Relaxed surfaces of SiBe3Co3B2 (P-62m)

Miller indices refer to the conventional cell with roughly a = 5.8 Å, c = 2.6 Å. A slab's termination, or an adsorbate's site, needn't be the most stable one. Unless it was free, the lattice is the bulk crystal's, which may come from another functional.

A (11-21) slab (12 B, 18 Be, 18 Co and 6 Si atoms), relaxed in PBEsol with the first 20 atoms held:
54
Lattice="6.4317 0 0 -1.7041 6.2018 0 0 0 25.5897" pbc="T T F"
B 5.231 1.238 10.867
B -0.192 5.372 10.867
Be 5.072 3.467 11.102
Be 1.999 5.809 11.102
Be 0.991 1.301 11.359
Co 3.382 1.753 11.48
Co 0.794 3.726 11.48
Co 4.39 5.759 11.568
Si 3.023 3.966 11.831
B 2.52 0.493 12.795
B -0.192 2.56 12.795
Be 4.711 0.929 13.031
Be -0.352 4.789 13.031
Be 1.999 2.623 13.287
Co 4.39 3.075 13.408
Co 1.802 5.048 13.408
Co 0.67 0.879 13.496
Si 4.031 5.288 13.759
B 3.527 1.815 14.723
B 0.815 3.882 14.723
Be 0.021 2.872 7.234
B 1.357 4.233 7.383
Be 1.356 6.192 7.423
Si 0.911 0.875 7.543
Be 3.329 4.861 7.469
Co 5.059 1.121 7.781
Co 2.523 2.682 7.776
B 4.651 3.213 7.979
Co -0.476 4.837 8.026
B 2.584 6.013 9.015
Be 4.048 1.953 9.392
Be 1.148 4.616 9.43
Be 6.361 0.142 9.465
Co 2.316 0.472 9.521
Co -0.249 2.486 9.545
Co 3.59 4.313 9.575
Si 1.986 2.647 9.879
Be 5.806 2.208 14.813
Be 0.676 6.093 15.006
Be 2.853 4.023 15.2
Co -0.992 4.331 15.317
Co 4.545 0.181 15.353
Co 1.641 2.195 15.445
Si 0.325 0.398 15.741
B 4.25 2.807 16.095
B 1.888 5.228 16.848
Be 3.333 1.114 16.898
Be 0.619 3.663 16.946
Co 5.651 1.866 17.031
Co -0.079 5.689 17.227
Co 2.901 3.496 17.293
B 5.052 3.905 17.313
Be 3.862 5.485 17.286
Si 1.398 1.732 17.841

A (20-21) slab (24 B, 36 Be, 36 Co and 12 Si atoms), relaxed in PBEsol with the first 38 atoms held:
108
Lattice="7.7982 0 0 3.3248 10.9328 0 0 0 24.846" pbc="T T F"
Co 3.445 3.439 10.619
Co 9.006 8.906 10.619
Be 1.635 1.874 11.079
Be 7.197 7.341 11.079
B 0.257 0.105 11.22
B 5.818 5.572 11.22
Co 7.241 1.948 11.275
Co 5.005 7.414 11.275
Si 4.987 2.041 11.521
Be 3.595 5.443 11.521
Si 2.751 7.507 11.521
Be 9.157 10.909 11.521
Co 3.445 0.394 11.767
B 1.919 3.976 11.822
Co 9.006 5.861 11.767
B 7.481 9.443 11.822
Be 7.494 4.271 11.962
Be 5.258 9.738 11.962
Co 5.107 4.12 12.423
Co 10.668 9.586 12.423
Be 3.298 2.554 12.884
Be 8.859 8.021 12.884
B 1.919 0.785 13.024
B 7.481 6.252 13.024
Co 1.106 2.628 13.079
Co 6.667 8.095 13.079
Be 7.494 0.656 13.325
Si 6.65 2.721 13.325
Be 5.258 6.123 13.325
Si 4.413 8.187 13.325
Co 5.107 1.075 13.571
B 3.582 4.656 13.626
Co 2.87 6.541 13.571
B 9.143 10.123 13.626
Be 9.157 4.952 13.767
Be 6.92 10.418 13.767
Co 6.769 4.8 14.227
Co 4.533 10.266 14.227
Be 3.685 5.457 7.458
Si 7.099 6.094 7.485
B 3.111 7.355 7.529
Si 1.376 0.379 7.571
Co 5.086 7.238 7.635
B 2.173 4.132 7.771
Co 9.359 5.954 7.836
Be 9.286 8.353 7.833
Co 3.651 0.314 7.898
Be 5.808 9.381 7.877
B 7.754 9.55 7.93
Be 9.408 10.525 8.015
Be 7.903 3.959 8.073
Co 5.609 4.574 8.18
B 6.045 2.764 8.297
Be 3.978 3.095 8.28
Co 3.575 9.253 8.28
Co 1.762 2.558 8.774
Co 7.239 7.938 8.831
Be 7.652 1.61 8.89
B 5.14 8.291 9.349
Co 5.637 1.232 9.404
B 4.108 4.878 9.436
Be 5.656 6.385 9.452
Co 3.46 6.753 9.451
B 10.488 10.659 9.605
Si 3.386 1.364 9.723
Si 8.987 6.885 9.74
Be 1.886 4.712 9.757
Be 7.06 9.97 9.831
Co 4.916 10.894 9.824
Co 7.432 5.266 9.914
B 8.039 3.301 10.012
Be 5.876 3.684 10.195
Be 3.705 9.158 10.401
Be 10.375 8.689 14.462
Be 4.906 3.311 14.655
B 3.665 1.488 14.873
Co 2.703 3.299 14.901
Be 7.258 6.89 15.003
Co 8.276 9.038 15.004
Be 1.566 1.344 15.089
Si 8.266 3.363 15.131
Si 5.988 8.82 15.095
B 10.1 10.501 15.204
Be 3.063 5.376 15.388
B 5.299 5.416 15.435
Co 4.367 7.186 15.399
Co 6.737 1.721 15.452
B 9.824 7.088 15.479
Co 6.434 10.797 16.044
Be 5.138 0.479 16.051
Co 8.541 5.343 16.085
B 5.311 2.476 16.548
Be 6.591 4.095 16.513
Co 10.294 8.899 16.597
Co 4.399 4.114 16.652
Be 7.618 0.252 16.811
Be 3.245 2.037 16.814
B 6.991 6.105 16.913
B 1.705 0.68 17.045
Co 0.939 2.374 16.982
Be 8.544 7.366 16.958
Co 6.279 7.899 16.993
Be 4.663 9.661 16.97
Co 2.816 6.383 17.195
Si 2.281 4.152 17.329
B 4.144 7.843 17.307
Si 7.986 9.481 17.283
Be 5.049 6.107 17.382

A (10-11) slab (20 B, 30 Be, 30 Co and 10 Si atoms), relaxed in PBEsol with the first 32 atoms held:
90
Lattice="5.9063 0 0 0 11.4272 0 0 0 25.4162" pbc="T T F"
Co 0.939 4.293 10.843
B 2.953 4.363 10.809
Co 3.893 10.006 10.843
B 0 10.076 10.809
Be 4.791 0.54 11.29
Be 1.838 6.253 11.29
Co 4.027 2.836 11.568
Co 1.074 8.55 11.568
Be 4.791 5.133 11.847
Be 1.838 10.846 11.847
B 2.953 1.31 12.328
Co 0.939 1.38 12.293
B 0 7.023 12.328
Co 3.893 7.093 12.293
Si 0 3.403 12.708
Be 2.231 3.403 12.708
Si 2.953 9.117 12.708
Be 5.184 9.117 12.708
Co 0.939 5.427 13.123
B 2.953 5.497 13.088
Co 3.893 11.141 13.123
B 0 11.211 13.088
Be 4.791 1.674 13.569
Be 1.838 7.388 13.569
Co 4.027 3.971 13.848
Co 1.074 9.684 13.848
Be 1.838 0.554 14.127
Be 4.791 6.267 14.127
B 2.953 2.444 14.607
Co 0.939 2.514 14.573
B 0 8.158 14.607
Co 3.893 8.228 14.573
Co 4.222 11.344 7.539
B 2.555 10.375 7.728
Si 0.17 1.118 7.811
Be 5.223 3.075 7.847
Si 3.065 6.756 7.814
Be 1.919 8.591 7.801
Be 2.361 0.926 7.886
Co 0.625 10.335 7.904
Co 4.384 4.972 8.028
B 3.331 3.291 8.143
Be 5.119 7.061 8.403
Co 4.102 9.139 8.532
Co 1.444 2.835 8.656
B 0.362 4.505 8.69
B 0.186 8.633 8.663
Be 2.289 4.833 8.799
Co 1.214 6.942 9.232
Co 3.827 1.749 9.311
B 3.232 11.174 9.285
Be 5.151 11.121 9.382
B 5.572 5.692 9.716
Be 1.749 9.779 9.695
Be 4.6 3.996 9.843
Co 1.312 0.409 9.926
Co 3.659 5.986 10.078
Si 5.867 2.18 10.248
Si 2.968 8.02 10.236
Be 5.23 7.819 10.439
Be 2.193 2.376 10.684
Be 5.146 10.145 14.732
Be 2.277 4.702 14.977
Si 0.015 4.501 15.18
Si 2.914 10.34 15.168
Co 0.706 6.535 15.338
Co 4.266 0.684 15.491
Be 1.647 8.525 15.573
Be 4.702 2.742 15.721
B 2.619 6.828 15.7
Be 2.198 1.4 16.034
B 0.279 1.347 16.131
Co 0.874 10.772 16.105
Co 4.167 5.579 16.184
Be 5.242 7.687 16.618
B 3.315 8.016 16.726
B 3.14 3.888 16.753
Co 4.397 9.686 16.76
Co 1.149 3.381 16.884
Be 2.166 5.459 17.013
B 0.378 9.23 17.273
Co 1.43 7.549 17.389
Be 5.314 0.167 17.53
Co 3.578 2.186 17.512
Be 4.872 3.93 17.615
Si 0.112 5.765 17.602
Be 2.27 9.446 17.569
Si 3.123 11.403 17.605
B 5.508 2.145 17.689
Co 1.269 1.177 17.877

A (30-32) slab (22 B, 33 Be, 33 Co and 11 Si atoms), relaxed in PBEsol with the first 29 atoms held:
99
Lattice="5.9063 0 0 0 12.7668 0 0 0 24.4917" pbc="T T F"
Be 4.791 1.498 10.341
Be 1.838 0.496 11.09
B 2.953 2.442 11.226
Co 0.939 2.504 11.179
Si 0 4.569 11.226
Be 2.231 4.569 11.226
B 2.953 6.697 11.226
Co 1.074 10.953 11.226
Co 0.939 6.635 11.272
Be 1.838 8.643 11.361
Be 4.791 7.64 12.11
B 0 1.075 12.246
Co 4.027 5.331 12.246
B 0 9.587 12.246
Co 3.893 9.649 12.199
Si 2.953 11.714 12.246
Be 5.184 11.714 12.246
Co 3.893 1.013 12.292
Be 4.791 3.022 12.381
Be 1.838 2.019 13.13
Co 0.939 4.027 13.219
B 2.953 3.965 13.266
Si 0 6.093 13.266
Be 2.231 6.093 13.266
Co 0.939 8.158 13.312
B 2.953 8.22 13.266
Co 1.074 12.476 13.266
Be 1.838 10.167 13.401
Be 4.791 9.164 14.15
Si 0.137 1.412 6.82
Be 2.343 1.708 7.167
Be 1.988 5.318 7.216
Co 1.034 3.411 7.436
Co 1.347 12.344 7.366
B 2.958 3.519 7.513
Be 2.101 10.359 7.576
Co 1.295 7.349 7.677
B 5.626 6.267 7.772
Si 3.152 8.522 7.826
Be 5.315 8.328 7.851
B 0.276 10.782 7.871
Be 4.684 4.49 7.97
Co 3.717 6.427 8.001
B 3.177 11.875 8.034
Co 4.316 2.2 8.117
Be 5.072 12.532 8.195
Co 4.34 10.366 8.333
B 2.79 0.628 8.685
B 2.867 4.853 8.954
Co 0.724 1.056 9.165
Be 2.346 2.592 9.247
Co 0.856 5.327 9.173
Co 0.779 9.347 9.247
Si 0.038 3.178 9.287
Be 1.566 11.809 9.332
B 0.199 7.312 9.381
Be 2.207 7.271 9.553
Be 4.567 5.993 10.024
Co 4.255 8.142 10.039
Si 2.867 9.996 9.989
Co 3.974 3.755 10.231
Co 3.792 12.171 10.161
B 5.804 12.35 10.278
Be 5.118 10.32 10.417
Be 5.118 0.342 14.075
B 5.804 11.079 14.214
Co 3.974 6.907 14.26
Co 3.792 11.258 14.331
Si 2.867 0.666 14.503
Co 4.255 2.52 14.452
Be 4.567 4.669 14.467
Be 2.207 3.391 14.938
B 0.199 3.35 15.111
Co 0.779 1.315 15.245
Si 0.038 7.484 15.205
Be 2.346 8.07 15.245
Be 1.566 11.619 15.16
Co 0.856 5.335 15.318
Co 0.724 9.606 15.327
B 2.867 5.809 15.537
B 2.79 10.034 15.806
Co 4.34 0.296 16.158
Be 5.072 10.897 16.297
Co 4.316 8.463 16.374
Co 3.717 4.235 16.491
Be 4.684 6.172 16.521
B 3.177 11.554 16.457
Be 5.315 2.334 16.64
B 0.276 12.647 16.62
Si 3.152 2.14 16.666
B 5.626 4.395 16.72
Co 1.295 3.313 16.814
Be 2.101 0.303 16.916
B 2.958 7.143 16.979
Co 1.034 7.251 17.056
Co 1.347 11.085 17.126
Be 1.988 5.344 17.275
Be 2.343 8.954 17.325
Si 0.137 9.25 17.672
